Relaxed structures from a DFT study of one HCl molecule in amorphous silicon oxycarbide with 9% C and no H (modelled as Si42C10O64)

They can include metastable forms, forms that only their symmetry keeps from distorting, and reference structures, such as a clean host or a free molecule. Many lattices were held, and may come from another functional. Learned potentials proposed many of the starting structures, and made any amorphous part.

A cell of the film with one added HCl (10 C, 1 Cl, 1 H, 64 O and 42 Si atoms), relaxed in r2SCAN+rVV10:
118
Lattice="12.1767 0.158 0.2167 0.1586 11.6059 -0.4266 0.2166 -0.4225 12.1184" pbc="T T T"
Si 0.806 10.439 -0.282
Si 2.367 4.034 0.133
O 7.188 9.478 0.189
Si 4.466 6.002 0.28
C 4.891 7.825 0.532
C 3.707 2.779 0.564
Si 3.099 8.576 0.652
Si 11.924 4.816 0.842
Si 5.44 3.275 0.932
O 3.462 0.126 1.032
O 10.74 5.882 1.025
O 6.437 1.966 1.054
C 11.381 3.034 1.134
C 1.681 7.428 1.118
Si 9.435 2.852 1.226
O 0.517 10.072 1.269
C 8.326 4.485 1.394
Si 7.704 9.873 1.646
C 1.279 4.515 1.69
O 7.556 11.437 1.674
Si 3.141 1.523 1.794
O 3.795 5.73 1.828
O 3.14 9.616 1.897
Si 9.535 5.646 2.028
Si 0.562 8.625 1.992
O 9.252 9.66 2.045
O 1.575 1.723 2.196
O 11.281 8.115 2.241
Si 7.281 1.381 2.349
Si 2.218 6.033 2.283
Si 5.733 7.733 2.31
Si 0.512 2.946 2.394
O 8.927 7.068 2.425
O 8.771 2.03 2.489
O 5.694 3.866 2.455
O 6.388 6.291 2.588
O 6.891 8.84 2.577
Si 6.993 4.784 2.727
Si 9.809 8.367 2.799
O 5.232 10.836 2.983
O 3.931 1.557 3.21
Si 4.059 9.732 3.204
O 10.191 4.904 3.33
O 4.628 8.219 3.422
O 0.938 8.834 3.558
O 6.485 1.491 3.771
O 2.017 6.51 3.86
Si 5.079 0.745 4.021
O 12.203 3.075 4.167
O 7.704 4.543 4.179
O 9.791 8.42 4.412
O 3.156 10.307 4.384
Si 9.265 4.598 4.643
Si 1.137 7.67 4.668
O 9.817 3.216 5.282
O 11.903 7.121 5.285
Si 10.31 7.337 5.5
Si 3.477 11.396 5.543
O 4.697 0.57 5.6
Si 11.409 2.963 5.586
O 9.523 5.912 5.554
O 2.149 0.9 5.965
O 1.71 8.422 6.002
Cl 7.586 10.561 6.026
H 8.517 9.687 6.168
O 11.754 1.571 6.358
O 11.784 4.132 6.654
O 9.928 8.021 6.902
O 3.347 10.454 6.87
O 0.808 10.89 6.945
Si 0.874 0.868 6.97
Si 1.908 9.665 7.059
Si 11.136 4.532 8.098
O 1.32 1.825 8.207
O 9.584 4.016 8.247
O 11.275 6.142 8.189
Si 10.316 7.426 8.351
O 1.854 9.046 8.545
O 2.354 4.341 8.806
O 11.021 8.698 9.048
O 7.043 3.34 9.129
Si 1.322 3.114 9.227
O 4.957 4.917 9.172
O 9.015 6.894 9.158
O 3.358 6.963 9.222
Si 8.656 3.259 9.348
O 11.986 3.856 9.289
O 9.138 1.709 9.453
Si 3.431 5.34 9.546
Si 2.316 8.122 9.771
O 4.651 2.459 9.97
Si 5.702 3.718 9.983
O 9.879 10.936 10.081
O 6.873 7.85 10.231
O 1.145 7.164 10.401
Si 10.568 9.494 10.381
O 3.609 0.138 10.593
Si 8.412 7.406 10.568
Si 9.887 0.932 10.659
O 11.47 1.302 10.661
O 8.858 3.972 10.79
Si 3.552 1.723 10.931
C 1.807 2.459 10.917
O 5.311 9.821 11.03
O 9.501 8.505 11.09
O 11.892 9.704 11.248
C 2.666 9.201 11.282
Si 3.901 10.564 11.272
O 0.509 4.935 11.369
C 3.178 5.197 11.373
Si 6.116 8.51 11.512
Si 0.364 1.461 11.636
Si 1.574 6.155 11.605
O 8.238 6.273 11.716
C 6.057 4.258 11.797
Si 7.905 4.685 11.913
O 0.957 0.016 12.108
O 9.281 1.479 12.064

A cell of the film with one added HCl (10 C, 1 Cl, 1 H, 64 O and 42 Si atoms), relaxed in r2SCAN+rVV10:
118
Lattice="12.1767 0.158 0.2167 0.1586 11.6059 -0.4266 0.2166 -0.4225 12.1184" pbc="T T T"
Si 0.832 10.419 -0.275
Si 2.401 4.015 0.134
O 7.187 9.533 0.176
Si 4.5 5.983 0.279
C 4.928 7.809 0.526
C 3.742 2.757 0.561
Si 3.133 8.559 0.651
Si 11.961 4.796 0.847
Si 5.474 3.249 0.931
O 3.499 0.105 1.018
O 10.778 5.864 1.03
O 6.466 1.933 1.068
C 11.415 3.016 1.139
C 1.718 7.408 1.122
Si 9.468 2.837 1.235
O 0.554 10.055 1.279
C 8.361 4.47 1.395
Si 7.742 9.863 1.632
C 1.317 4.494 1.694
O 7.619 11.425 1.743
Si 3.172 1.497 1.788
O 3.833 5.713 1.828
O 3.183 9.603 1.893
Si 9.572 5.628 2.029
Si 0.599 8.605 1.997
O 9.294 9.622 2
O 1.606 1.7 2.192
O 11.321 8.091 2.248
Si 2.256 6.012 2.29
Si 5.768 7.717 2.301
Si 7.312 1.372 2.372
Si 0.547 2.925 2.398
O 8.964 7.045 2.436
O 8.798 2.031 2.506
O 5.736 3.846 2.45
O 6.422 6.275 2.584
O 6.935 8.819 2.556
Si 7.028 4.771 2.719
Si 9.844 8.351 2.794
O 5.275 10.822 2.998
O 3.956 1.527 3.205
Si 4.097 9.719 3.203
O 10.218 4.876 3.33
O 4.672 8.207 3.419
O 0.98 8.819 3.56
O 6.507 1.492 3.792
O 2.046 6.49 3.865
Si 5.102 0.736 4.033
O 12.231 3.054 4.17
O 7.723 4.524 4.186
O 9.814 8.43 4.404
O 3.189 10.288 4.382
Si 9.295 4.594 4.646
Si 1.161 7.651 4.669
O 9.845 3.214 5.294
O 11.919 7.113 5.27
H 5.653 4.104 5.483
O 9.537 5.919 5.54
Si 10.327 7.35 5.5
Si 3.498 11.377 5.543
O 4.724 0.545 5.611
Si 11.439 2.952 5.59
Cl 4.381 4.142 5.646
O 2.167 0.877 5.958
O 1.731 8.402 6.006
O 11.776 1.56 6.366
O 11.819 4.121 6.657
O 9.979 8.002 6.917
O 3.366 10.435 6.87
O 0.83 10.873 6.949
Si 0.899 0.85 6.971
Si 1.928 9.645 7.062
Si 11.173 4.514 8.105
O 1.356 1.805 8.207
O 11.319 6.119 8.209
O 9.621 3.995 8.251
Si 10.359 7.405 8.358
O 1.878 9.028 8.548
O 2.387 4.321 8.807
O 7.078 3.324 9.128
O 11.056 8.673 9.072
Si 1.357 3.093 9.228
O 4.994 4.904 9.179
O 3.387 6.946 9.222
O 9.057 6.866 9.165
O 12.019 3.828 9.293
Si 8.691 3.243 9.354
O 9.164 1.69 9.464
Si 3.464 5.322 9.543
Si 2.34 8.101 9.772
O 4.684 2.44 9.967
Si 5.735 3.7 9.983
O 9.907 10.917 10.092
O 6.911 7.83 10.234
O 1.173 7.141 10.405
Si 10.593 9.474 10.395
O 3.631 0.121 10.581
Si 8.446 7.381 10.567
Si 9.916 0.913 10.67
O 11.498 1.284 10.668
O 8.893 3.958 10.794
Si 3.584 1.705 10.927
C 1.839 2.439 10.919
O 5.319 9.788 10.984
O 9.517 8.49 11.101
C 2.688 9.181 11.283
O 11.909 9.684 11.271
Si 3.921 10.544 11.257
O 0.545 4.913 11.374
C 3.212 5.177 11.373
Si 6.142 8.502 11.5
Si 0.396 1.442 11.639
Si 1.609 6.135 11.609
O 8.265 6.257 11.725
C 6.091 4.234 11.797
Si 7.937 4.667 11.915
O 0.987 -0.005 12.108
O 9.311 1.46 12.076

A cell of the film with one added HCl (10 C, 1 Cl, 1 H, 64 O and 42 Si atoms), relaxed in r2SCAN+rVV10:
118
Lattice="12.1767 0.158 0.2167 0.1586 11.6059 -0.4266 0.2166 -0.4225 12.1184" pbc="T T T"
Si 0.802 10.457 -0.284
Si 2.359 4.049 0.126
O 7.182 9.454 0.174
Si 4.457 6.015 0.281
C 4.878 7.836 0.521
C 3.7 2.797 0.561
Si 3.086 8.584 0.636
Si 11.917 4.83 0.837
Si 5.428 3.299 0.932
O 3.457 0.138 1.023
O 6.422 1.983 1.026
O 10.737 5.9 1.021
C 11.376 3.047 1.134
C 1.667 7.439 1.109
Si 9.432 2.868 1.223
O 0.518 10.092 1.268
C 8.328 4.5 1.397
Si 7.694 9.871 1.622
O 7.532 11.437 1.613
C 1.274 4.529 1.681
Si 3.131 1.536 1.78
O 3.787 5.743 1.828
O 3.119 9.623 1.882
Si 9.534 5.669 2.028
Si 0.553 8.642 1.985
O 9.237 9.684 2.046
O 1.568 1.736 2.19
O 11.269 8.142 2.228
Si 7.272 1.379 2.297
Si 2.207 6.047 2.277
Si 5.723 7.742 2.296
Si 0.51 2.964 2.39
O 8.918 7.092 2.409
O 8.752 2.034 2.477
O 5.702 3.866 2.462
O 6.38 6.302 2.573
O 6.877 8.855 2.57
Si 6.994 4.799 2.721
Si 9.8 8.389 2.797
O 5.212 10.828 2.951
O 3.925 1.568 3.195
Si 4.035 9.729 3.188
O 10.194 4.943 3.335
O 4.614 8.221 3.409
O 0.93 8.847 3.551
O 6.479 1.459 3.735
O 2.004 6.522 3.853
Si 5.054 0.73 3.993
O 12.22 3.102 4.167
O 7.709 4.561 4.168
O 9.776 8.445 4.405
O 3.139 10.307 4.368
Si 9.267 4.632 4.648
Si 1.118 7.68 4.66
O 9.834 3.244 5.263
O 11.883 7.134 5.265
H 7.14 2.154 5.375
Si 10.292 7.372 5.504
Si 3.466 11.393 5.529
O 4.693 0.544 5.571
Si 11.42 2.993 5.583
O 9.505 5.944 5.561
O 2.151 0.908 5.955
O 1.692 8.43 5.995
O 11.761 1.597 6.351
Cl 6.99 2.518 6.601
O 11.788 4.158 6.657
O 9.954 8.039 6.916
O 3.339 10.452 6.856
O 0.804 10.906 6.935
Si 0.876 0.883 6.962
Si 1.894 9.672 7.05
Si 11.146 4.554 8.105
O 1.331 1.834 8.2
O 11.301 6.159 8.21
O 9.595 4.05 8.266
Si 10.334 7.441 8.357
O 1.842 9.059 8.537
O 2.36 4.351 8.801
O 11.036 8.711 9.062
Si 1.329 3.122 9.221
O 7.058 3.389 9.207
O 4.958 4.941 9.184
O 9.03 6.906 9.161
O 3.349 6.978 9.216
O 11.993 3.859 9.287
Si 8.674 3.289 9.367
O 9.141 1.733 9.457
Si 3.428 5.355 9.543
Si 2.303 8.134 9.763
O 4.652 2.482 9.974
Si 5.695 3.748 10.011
O 9.874 10.952 10.075
O 6.867 7.852 10.212
O 1.135 7.177 10.396
Si 10.565 9.511 10.381
O 3.616 0.154 10.587
Si 8.409 7.42 10.56
Si 9.885 0.946 10.658
O 11.468 1.314 10.662
O 8.893 3.989 10.816
Si 3.553 1.738 10.928
C 1.806 2.47 10.912
O 5.307 9.827 11.022
O 9.492 8.526 11.086
C 2.658 9.215 11.271
O 11.879 9.727 11.259
Si 3.898 10.575 11.262
O 0.501 4.943 11.361
C 3.17 5.211 11.37
Si 6.105 8.507 11.493
Si 0.363 1.476 11.633
Si 1.563 6.166 11.598
O 8.23 6.29 11.712
C 6.051 4.284 11.814
Si 7.911 4.702 11.916
O 0.962 0.032 12.103
O 9.278 1.487 12.066

A cell of the film with one added HCl (10 C, 1 Cl, 1 H, 64 O and 42 Si atoms), relaxed in r2SCAN+rVV10:
118
Lattice="11.4653 -0.0098 0.0348 -0.0104 11.7536 -0.1837 0.0364 -0.1831 11.8966" pbc="T T T"
Si 0.857 6.274 -0.058
Si 11.254 8.881 -0.089
O 1.063 7.883 -0.012
Si 8.117 8.593 0.119
O 3.343 0.604 0.28
Si 2.537 3.96 0.333
Si 5.298 9.465 0.254
O 0.153 10.341 0.434
O 9.247 5.421 0.532
Si 5.559 3.942 0.596
O 1.113 3.339 0.829
Si 8.698 3.956 0.952
C 9.779 8.255 0.959
O 3.906 9.228 1.102
C 6.903 9.497 1.215
Si 9.974 6.47 1.541
C 3.883 3.93 1.595
C 7.865 1.148 1.675
C 0.26 5.884 1.676
Si 3.125 0.202 1.847
C 7.014 4.075 1.782
O 4.108 6.779 1.941
Si 0.355 10.882 1.933
Si 0.155 3.965 2.005
Si 7.476 11.163 2.01
O 11.155 0.592 2.059
C 9.924 3.238 2.125
O 1.942 10.963 2.127
O 9.063 10.808 2.216
O 4.537 11.412 2.204
Si 9.767 1.37 2.357
Si 3.74 8.289 2.417
O 6.784 6.857 2.485
Si 9.62 9.306 2.524
O 2.825 1.553 2.632
Si 6.946 2.468 2.734
Si 6.853 8.451 2.734
Si 3.88 5.397 2.758
O 2.143 8.114 2.867
Si 3.891 2.683 3.028
O 9.341 6.21 3.032
O 11.126 9.771 3.001
Si 6.721 5.368 3.131
Si 1.222 6.725 3.129
O 5.416 2.116 3.181
O 8.371 8.718 3.427
O 0.814 3.552 3.452
C 5.225 8.953 3.541
O 6.711 11.284 3.484
O 5.207 5.015 3.596
Si 5.15 10.786 3.561
Si 9.413 3.165 3.937
C 2.473 5.674 3.98
O 9.871 1.569 4.055
O 7.797 2.894 4.073
O 0.031 6.794 4.276
O 3.25 3.162 4.468
Si 10.072 6.024 4.483
Si 1.873 4.043 4.58
O 7.415 5.425 4.603
O 10.016 4.398 4.802
O 4.167 11.225 4.775
H 11.216 0.979 4.902
O 4.581 6.976 5.124
Si 5.477 8.278 5.239
Cl 0.825 0.542 5.476
Si 3.07 6.6 5.464
O 9.321 6.743 5.706
O 6.941 7.781 5.707
Si 7.741 6.384 5.862
O 2.151 7.907 5.882
O 1.127 4.113 6.035
Si 4.142 10.655 6.297
O 4.977 9.272 6.389
O 3.377 5.764 6.833
O 2.691 10.296 6.916
O 7.498 5.595 7.236
Si 1.987 8.856 7.223
O 5.032 -0.032 7.266
Si 0.893 4.455 7.609
O 0.469 9.174 7.694
O 1.252 6.001 8.046
O 10.832 4.544 8.202
Si 2.824 6.364 8.243
O 1.907 3.491 8.449
O 2.835 7.986 8.367
O 10.296 7.304 8.512
O 9.485 10.049 8.609
Si 5.802 0.051 8.656
O 6.63 1.434 8.688
Si 10.665 8.879 8.718
O 4.575 3.067 8.847
Si 7.463 5.346 8.83
O 6.873 10.626 8.773
Si 10.43 5.818 9.206
O 7.011 3.871 9.259
Si 3.226 3.771 9.36
O 3.46 5.41 9.379
O 6.368 6.394 9.411
Si 6.001 2.667 9.534
O 8.888 5.514 9.559
Si 8.261 10.524 9.631
O 4.562 0.204 9.715
O 11.091 8.968 10.256
O 11.356 5.797 10.583
O 8.301 0.161 10.746
O 8.252 9.272 10.654
O 3.019 3.102 10.827
Si 6.081 6.592 10.99
O 5.237 7.981 11.146
Si 4.761 0.464 11.304
C 5.907 2.057 11.374
O 5.441 10.767 11.498
O 8.627 2.758 11.554
O 5.544 5.146 11.568
Si 7.721 1.391 11.72
O 7.493 6.967 11.696
O 2.3 5.324 11.752

A cell of the film with one added HCl (10 C, 1 Cl, 1 H, 64 O and 42 Si atoms), relaxed in r2SCAN+rVV10:
118
Lattice="11.4653 -0.0098 0.0348 -0.0104 11.7536 -0.1837 0.0364 -0.1831 11.8966" pbc="T T T"
Si 0.863 6.265 -0.051
Si 11.261 8.869 -0.095
O 1.07 7.873 -0.02
Si 8.121 8.596 0.119
O 3.344 0.613 0.293
Si 2.541 3.952 0.343
Si 5.299 9.464 0.258
O 0.183 10.326 0.415
O 9.249 5.417 0.535
Si 5.568 3.937 0.605
O 1.116 3.334 0.834
Si 8.707 3.95 0.966
C 9.785 8.252 0.957
O 3.906 9.227 1.106
C 6.904 9.495 1.217
Si 9.976 6.465 1.544
C 3.889 3.924 1.603
C 7.866 1.147 1.676
C 0.263 5.88 1.679
C 7.02 4.07 1.792
Si 3.128 0.204 1.858
O 4.111 6.777 1.941
Si 0.354 10.885 1.908
O 11.157 0.588 2.006
Si 0.154 3.957 2.011
Si 7.481 11.164 2.009
C 9.929 3.235 2.137
O 1.938 10.974 2.144
O 9.067 10.802 2.201
O 4.539 11.408 2.207
Si 9.78 1.366 2.362
Si 3.742 8.286 2.42
O 6.789 6.853 2.488
Si 9.625 9.305 2.52
O 2.834 1.549 2.657
Si 6.959 2.463 2.748
Si 6.858 8.448 2.735
Si 3.887 5.396 2.758
O 2.144 8.111 2.869
Si 3.903 2.682 3.041
O 9.344 6.206 3.035
O 11.132 9.779 2.99
Si 6.729 5.363 3.136
Si 1.223 6.72 3.131
O 5.424 2.114 3.194
O 8.378 8.716 3.425
O 0.829 3.552 3.453
C 5.229 8.948 3.547
O 6.717 11.278 3.485
O 5.212 5.016 3.6
Si 5.157 10.782 3.562
O 9.884 1.529 4.036
Si 9.432 3.116 3.97
C 2.482 5.677 3.981
O 7.805 2.886 4.089
O 0.034 6.779 4.28
O 3.254 3.16 4.481
Si 10.074 6.004 4.484
Si 1.881 4.051 4.579
O 7.417 5.426 4.609
O 10.023 4.383 4.807
O 4.167 11.224 4.773
O 4.59 6.97 5.142
Si 5.482 8.276 5.246
Si 3.076 6.599 5.466
O 9.329 6.734 5.707
O 6.949 7.785 5.715
Si 7.748 6.385 5.865
O 2.149 7.903 5.877
O 1.134 4.1 6.037
Si 4.134 10.652 6.295
O 4.968 9.27 6.393
O 3.365 5.763 6.839
O 2.668 10.298 6.889
Cl 9.702 1.772 7.234
O 7.504 5.598 7.242
Si 1.976 8.855 7.214
O 5.012 -0.037 7.276
Si 0.903 4.451 7.607
O 0.457 9.17 7.681
H 9.819 2.855 7.925
O 1.239 6 8.044
O 10.836 4.534 8.214
Si 2.813 6.37 8.246
O 2.82 7.992 8.363
O 1.91 3.491 8.456
O 10.291 7.298 8.509
O 9.479 10.043 8.605
Si 5.79 0.05 8.662
O 6.612 1.433 8.69
Si 10.657 8.876 8.713
Si 7.463 5.344 8.833
O 6.866 10.626 8.776
O 4.579 3.088 8.854
Si 10.433 5.823 9.217
O 7.024 3.863 9.255
Si 3.227 3.779 9.37
O 3.445 5.42 9.387
O 6.367 6.387 9.417
Si 6.001 2.669 9.539
O 8.893 5.5 9.558
Si 8.258 10.53 9.629
O 4.553 0.204 9.724
O 11.09 8.954 10.249
O 11.362 5.788 10.585
O 8.299 0.165 10.745
O 8.254 9.279 10.655
O 3.02 3.1 10.832
Si 6.085 6.589 10.997
O 5.238 7.976 11.152
Si 4.761 0.466 11.312
C 5.909 2.058 11.378
O 5.436 10.766 11.503
O 8.63 2.759 11.56
O 5.551 5.142 11.576
Si 7.724 1.391 11.727
O 7.499 6.968 11.692
O 2.307 5.317 11.762

A cell of the film with one added HCl (10 C, 1 Cl, 1 H, 64 O and 42 Si atoms), relaxed in r2SCAN+rVV10:
118
Lattice="11.4653 -0.0098 0.0348 -0.0104 11.7536 -0.1837 0.0364 -0.1831 11.8966" pbc="T T T"
Si 0.858 6.268 -0.057
Si 11.254 8.866 -0.089
O 1.067 7.876 -0.002
Si 8.118 8.592 0.129
O 3.34 0.612 0.278
Si 2.539 3.956 0.333
Si 5.298 9.465 0.257
O 0.161 10.334 0.409
O 9.249 5.421 0.532
Si 5.562 3.94 0.597
O 1.114 3.337 0.828
Si 8.699 3.957 0.953
C 9.781 8.256 0.969
O 3.904 9.227 1.103
C 6.901 9.496 1.22
Si 9.974 6.469 1.544
C 3.885 3.929 1.596
C 7.866 1.148 1.67
C 0.26 5.88 1.677
Si 3.119 0.207 1.844
C 7.016 4.074 1.786
O 4.108 6.779 1.942
Si 0.346 10.885 1.903
O 11.148 0.592 2.016
Si 0.157 3.963 2.004
Si 7.473 11.163 2.007
C 9.927 3.237 2.123
O 1.929 10.977 2.128
O 9.059 10.81 2.226
O 4.524 11.41 2.203
Si 9.768 1.37 2.343
Si 3.74 8.29 2.419
O 6.776 6.855 2.491
Si 9.619 9.31 2.538
O 2.823 1.554 2.64
Si 6.949 2.465 2.735
Si 6.851 8.45 2.738
Si 3.881 5.397 2.756
O 2.142 8.114 2.869
Si 3.894 2.684 3.03
O 9.338 6.201 3.032
O 11.132 9.784 2.99
Si 6.72 5.366 3.135
Si 1.221 6.725 3.128
O 5.417 2.115 3.182
O 0.82 3.553 3.45
O 8.37 8.706 3.425
C 5.224 8.957 3.545
O 6.698 11.299 3.47
O 5.206 5.01 3.597
Si 5.145 10.789 3.559
Si 9.421 3.155 3.935
O 9.883 1.559 4.038
C 2.476 5.677 3.979
O 7.803 2.886 4.076
O 0.029 6.789 4.275
O 3.246 3.157 4.471
Si 10.07 6.018 4.483
Si 1.876 4.051 4.576
O 7.412 5.423 4.608
O 10.018 4.391 4.801
O 4.158 11.227 4.773
O 4.585 6.977 5.12
H 9.37 0.348 5.175
Si 5.478 8.281 5.243
Si 3.075 6.602 5.461
O 9.321 6.738 5.706
O 6.94 7.781 5.714
Cl 9.065 11.145 5.834
Si 7.741 6.384 5.865
O 2.15 7.904 5.878
O 1.131 4.094 6.035
Si 4.134 10.654 6.295
O 4.962 9.268 6.393
O 3.382 5.764 6.829
O 2.67 10.3 6.894
O 7.5 5.596 7.24
Si 1.982 8.854 7.218
O 5.022 -0.037 7.27
Si 0.897 4.454 7.608
O 0.466 9.165 7.694
O 1.255 6 8.036
O 10.837 4.536 8.203
Si 2.827 6.365 8.239
O 1.91 3.489 8.448
O 2.836 7.988 8.36
O 10.294 7.287 8.499
O 9.486 10.028 8.634
Si 5.806 0.047 8.653
O 6.63 1.431 8.685
Si 10.662 8.86 8.717
O 4.575 3.067 8.844
Si 7.465 5.343 8.833
O 6.871 10.619 8.78
Si 10.43 5.809 9.206
O 7.009 3.869 9.258
Si 3.229 3.772 9.359
O 3.459 5.411 9.377
O 6.373 6.394 9.416
Si 6.001 2.664 9.531
O 8.89 5.504 9.563
Si 8.259 10.519 9.637
O 4.566 0.203 9.715
O 11.095 8.926 10.253
O 11.361 5.792 10.581
O 8.301 0.162 10.745
O 8.246 9.275 10.668
O 3.021 3.101 10.826
Si 6.085 6.591 10.994
O 5.239 7.979 11.149
Si 4.762 0.465 11.303
C 5.907 2.057 11.373
O 5.437 10.768 11.504
O 8.627 2.76 11.554
O 5.545 5.145 11.571
Si 7.721 1.392 11.718
O 7.494 6.965 11.703
O 2.303 5.321 11.753

A cell of the film with one added HCl (10 C, 1 Cl, 1 H, 64 O and 42 Si atoms), relaxed in r2SCAN+rVV10:
118
Lattice="11.4653 -0.0098 0.0348 -0.0104 11.7536 -0.1837 0.0364 -0.1831 11.8966" pbc="T T T"
Si 0.863 6.262 -0.063
Si 11.258 8.862 -0.102
O 1.069 7.873 -0.028
Si 8.119 8.593 0.112
O 3.341 0.603 0.284
Si 2.547 3.953 0.333
Si 5.3 9.463 0.251
O 0.19 10.331 0.41
O 9.25 5.419 0.527
Si 5.568 3.936 0.596
O 1.125 3.336 0.831
Si 8.707 3.95 0.949
C 9.786 8.252 0.95
O 3.907 9.227 1.1
C 6.906 9.495 1.21
Si 9.98 6.463 1.537
C 3.892 3.925 1.596
C 7.873 1.147 1.671
C 0.266 5.881 1.671
C 7.022 4.071 1.782
Si 3.133 0.203 1.853
O 4.114 6.777 1.937
Si 0.358 10.88 1.919
O 11.159 0.581 2.011
Si 0.161 3.959 2.001
Si 7.484 11.163 2.003
C 9.934 3.237 2.119
O 1.942 10.971 2.141
O 9.071 10.799 2.199
O 4.544 11.408 2.201
Si 9.784 1.37 2.361
Si 3.745 8.286 2.414
O 6.789 6.853 2.482
Si 9.623 9.3 2.514
O 2.837 1.547 2.65
Si 6.96 2.465 2.737
Si 6.857 8.448 2.728
Si 3.889 5.395 2.753
O 2.146 8.112 2.861
Si 3.905 2.683 3.033
O 9.347 6.209 3.027
O 11.135 9.768 2.983
Si 6.73 5.363 3.129
Si 1.226 6.721 3.123
O 5.427 2.114 3.187
O 0.828 3.554 3.447
O 8.378 8.713 3.42
C 5.232 8.951 3.539
O 6.721 11.279 3.479
O 5.214 5.013 3.594
Si 5.16 10.783 3.557
Si 9.434 3.136 3.941
O 9.893 1.552 4.037
C 2.483 5.677 3.975
O 7.81 2.893 4.075
O 0.036 6.785 4.271
O 3.254 3.16 4.473
Si 10.076 6.012 4.478
Si 1.882 4.051 4.574
O 7.42 5.428 4.601
O 10.024 4.388 4.796
O 4.169 11.224 4.767
O 4.59 6.975 5.123
Si 5.484 8.277 5.238
Si 3.079 6.6 5.46
O 9.33 6.737 5.701
O 6.95 7.784 5.707
Si 7.749 6.384 5.86
O 2.154 7.904 5.874
O 1.137 4.095 6.033
Si 4.138 10.652 6.29
O 4.973 9.271 6.385
O 3.384 5.765 6.829
O 2.675 10.297 6.886
O 7.503 5.599 7.235
Si 1.983 8.854 7.214
O 5.02 -0.035 7.266
Si 0.898 4.454 7.605
O 0.463 9.168 7.679
O 1.255 6.001 8.032
O 10.837 4.539 8.197
Si 2.827 6.366 8.238
O 1.909 3.49 8.45
O 2.833 7.989 8.359
O 10.301 7.298 8.517
O 9.473 10.034 8.593
Si 5.796 0.048 8.654
O 6.626 1.43 8.682
Si 10.66 8.877 8.708
O 4.578 3.071 8.84
Si 7.466 5.342 8.827
O 6.868 10.621 8.766
Si 10.431 5.809 9.205
O 7.014 3.866 9.251
Si 3.23 3.771 9.359
O 3.458 5.412 9.376
O 6.37 6.389 9.409
Si 6.002 2.665 9.53
O 8.89 5.507 9.557
Si 8.258 10.523 9.621
O 4.558 0.202 9.714
Cl 0.281 0.746 10.206
O 11.092 8.979 10.248
O 11.363 5.786 10.578
O 8.257 9.271 10.648
O 8.286 0.153 10.742
O 3.035 3.102 10.827
H 0.326 11.567 10.913
Si 6.085 6.587 10.989
O 5.24 7.976 11.146
Si 4.759 0.464 11.302
C 5.908 2.055 11.371
O 8.625 2.759 11.548
O 5.435 10.764 11.495
O 5.55 5.142 11.569
Si 7.725 1.388 11.717
O 7.498 6.965 11.691
O 2.31 5.318 11.752

A cell of the film with one added HCl (10 C, 1 Cl, 1 H, 64 O and 42 Si atoms), relaxed in r2SCAN+rVV10:
118
Lattice="11.4653 -0.0098 0.0348 -0.0104 11.7536 -0.1837 0.0364 -0.1831 11.8966" pbc="T T T"
Si 0.833 6.244 -0.075
Si 11.239 8.855 -0.105
O 1.043 7.851 -0.048
Si 8.098 8.576 0.119
O 3.31 0.582 0.294
Si 2.511 3.939 0.334
Si 5.279 9.453 0.257
O 0.177 10.303 0.419
O 9.232 5.408 0.515
Si 5.538 3.933 0.594
O 1.089 3.317 0.822
Si 8.682 3.941 0.935
C 9.764 8.24 0.951
O 3.883 9.22 1.099
C 6.883 9.481 1.215
Si 9.956 6.453 1.529
C 3.859 3.919 1.587
C 7.852 1.13 1.66
C 0.242 5.867 1.662
C 6.999 4.067 1.765
Si 3.098 0.185 1.862
O 4.084 6.77 1.93
Si 0.332 10.863 1.913
O 11.133 0.567 2.008
Si 0.128 3.949 1.99
Si 7.458 11.15 2.004
C 9.907 3.222 2.103
O 9.044 10.788 2.203
O 1.912 10.957 2.164
O 4.508 11.393 2.216
Si 9.76 1.352 2.355
Si 3.717 8.279 2.412
O 6.762 6.845 2.474
Si 9.6 9.289 2.518
O 2.802 1.54 2.64
Si 6.936 2.454 2.705
Si 3.862 5.387 2.743
Si 6.833 8.437 2.733
O 2.118 8.103 2.857
Si 3.875 2.672 3.017
O 9.321 6.193 3.017
O 11.106 9.76 2.993
O 5.398 2.094 3.12
Si 6.708 5.354 3.12
Si 1.201 6.71 3.116
O 0.792 3.546 3.437
O 8.354 8.7 3.422
C 5.203 8.938 3.543
O 6.693 11.27 3.479
O 5.191 5.004 3.574
Si 5.134 10.772 3.567
Si 9.414 3.128 3.924
O 9.868 1.544 4.031
O 7.79 2.888 4.036
C 2.458 5.664 3.968
O 0.011 6.771 4.262
O 3.216 3.144 4.454
Si 10.049 6.001 4.469
Si 1.85 4.039 4.56
O 7.4 5.427 4.592
O 9.997 4.377 4.787
O 4.149 11.212 4.784
O 4.575 6.946 5.128
Si 5.456 8.259 5.239
Si 3.061 6.575 5.455
O 9.309 6.731 5.691
O 6.928 7.781 5.701
Si 7.727 6.38 5.855
O 2.133 7.876 5.871
O 1.109 4.075 6.022
Cl 5.883 2.974 6.092
Si 4.105 10.627 6.3
O 4.934 9.241 6.391
O 3.358 5.733 6.825
H 4.915 2.953 6.935
O 2.636 10.272 6.887
O 7.495 5.616 7.241
Si 1.952 8.823 7.21
O 4.977 -0.07 7.299
Si 0.862 4.435 7.592
O 0.429 9.132 7.675
O 1.226 5.978 8.023
O 10.802 4.52 8.185
Si 2.798 6.338 8.23
O 1.871 3.465 8.439
O 2.805 7.961 8.355
O 10.253 7.271 8.52
O 9.449 10.019 8.595
Si 5.758 0.011 8.683
O 6.592 1.389 8.732
Si 10.627 8.847 8.709
Si 7.429 5.327 8.823
O 6.832 10.585 8.786
O 4.521 3.018 8.863
O 6.947 3.857 9.243
Si 10.391 5.78 9.203
Si 3.176 3.746 9.37
O 3.426 5.38 9.369
O 6.343 6.382 9.409
Si 5.968 2.639 9.553
O 8.854 5.461 9.562
Si 8.232 10.5 9.627
O 4.515 0.174 9.737
O 11.064 8.955 10.243
O 11.333 5.753 10.567
O 8.277 0.142 10.733
O 8.236 9.255 10.655
O 2.979 3.069 10.829
Si 6.059 6.581 10.988
O 5.218 7.972 11.145
Si 4.73 0.45 11.321
C 5.876 2.043 11.383
O 8.599 2.743 11.535
O 5.425 10.761 11.515
O 5.514 5.136 11.562
Si 7.702 1.371 11.713
O 2.278 5.298 11.736
O 7.472 6.951 11.691
